Relaxed structures: P-6m2 GaSe(0001) on P-3m1 SnS2(0001)

1 cell of GaSe(0001) on 1 of SnS2(0001), with [11-20] along [11-20]; the film is strained by −2.5% and −2.5% in the plane and +1.7% along its normal. The learned potential PET-MAD placed the film on the substrate, for up to three pairs of terminations. DFT then relaxed up to 6 Å on each side of the interface, with the rest of the substrate held and the rest of the film rigid, and the same atoms of each slab alone.

The interface (8 Ga, 8 S, 8 Se and 4 Sn atoms), relaxed in r2SCAN+rVV10:
28
Lattice="3.6639 0 0 -1.832 3.1731 0 0 0 67.2" pbc="T T F"
S 1.834 1.06 7.057
Sn 0.002 0.003 8.521
S 0 2.118 9.984
S 1.832 1.058 12.981
Sn 0 0 14.445
S 0 2.115 15.909
S 1.832 1.058 18.909
Sn 0 0 20.373
S 0 2.115 21.837
S 1.833 1.058 24.818
Sn 0 0.001 26.279
S 0 2.116 27.742
Se -0.002 0.007 30.871
Ga -0.003 2.123 32.069
Ga -0.002 2.123 34.494
Se -0.001 0.007 35.693
Se -0.002 2.12 39.014
Ga 1.83 1.062 40.213
Ga 1.835 1.06 42.643
Se 0.004 2.117 43.846
Se 0.002 0.004 47.167
Ga 0.002 2.119 48.365
Ga -0.001 2.122 50.796
Se -0.001 0.007 51.999
Se -0.002 2.12 55.32
Ga 1.831 1.062 56.523
Ga 1.826 1.065 58.959
Se -0.005 2.123 60.161

The strained slab of P-6m2 GaSe(0001) alone (8 Ga and 8 Se atoms), relaxed in r2SCAN+rVV10:
16
Lattice="3.6639 0 0 -1.832 3.1731 0 0 0 43.2" pbc="T T F"
Se -0.003 0.012 6.949
Ga -0.004 2.126 8.15
Ga 0 2.123 10.584
Se 0.001 0.007 11.784
Se 0 2.12 15.104
Ga 1.832 1.062 16.303
Ga 1.837 1.06 18.734
Se 0.006 2.117 19.936
Se 0.004 0.004 23.258
Ga 0.004 2.119 24.456
Ga 0.001 2.122 26.886
Se 0.001 0.007 28.09
Se 0 2.12 31.41
Ga 1.833 1.062 32.613
Ga 1.828 1.064 35.049
Se -0.003 2.123 36.251

The interface (8 Ga, 8 S, 8 Se and 4 Sn atoms), relaxed in r2SCAN+rVV10:
28
Lattice="3.6639 0 0 -1.832 3.1731 0 0 0 67.2" pbc="T T F"
S 1.834 1.06 7.043
Sn 0.002 0.003 8.507
S 0 2.118 9.97
S 1.832 1.058 12.967
Sn 0 0 14.431
S 0 2.115 15.895
S 1.832 1.058 18.896
Sn 0 0 20.359
S 0 2.115 21.823
S 1.849 1.026 24.812
Sn 1.849 3.141 26.274
S 0.017 2.083 27.737
Se -1.794 3.112 30.881
Ga 0.037 2.054 32.077
Ga 0.04 2.051 34.503
Se -1.792 3.109 35.701
Se 1.87 0.995 39.023
Ga -1.794 3.11 40.221
Ga -1.797 3.114 42.652
Se 1.867 0.999 43.855
Se 1.866 3.112 47.176
Ga 0.034 2.054 48.375
Ga 0.04 2.051 50.805
Se -1.792 3.109 52.007
Se 1.87 0.995 55.329
Ga -1.795 3.109 56.532
Ga -1.797 3.112 58.967
Se 1.868 0.997 60.166

The strained slab of P-6m2 GaSe(0001) alone (8 Ga and 8 Se atoms), relaxed in r2SCAN+rVV10:
16
Lattice="3.6639 0 0 -1.832 3.1731 0 0 0 43.2" pbc="T T F"
Se -1.791 3.103 6.947
Ga 0.04 2.045 8.149
Ga 0.043 2.045 10.585
Se -1.789 3.103 11.789
Se 1.873 0.989 15.11
Ga -1.791 3.104 16.309
Ga -1.794 3.108 18.739
Se 1.87 0.993 19.943
Se 1.869 3.106 23.263
Ga 0.037 2.048 24.462
Ga 0.043 2.046 26.893
Se -1.789 3.103 28.095
Se 1.873 0.989 31.416
Ga -1.792 3.103 32.62
Ga -1.794 3.106 35.054
Se 1.871 0.991 36.253
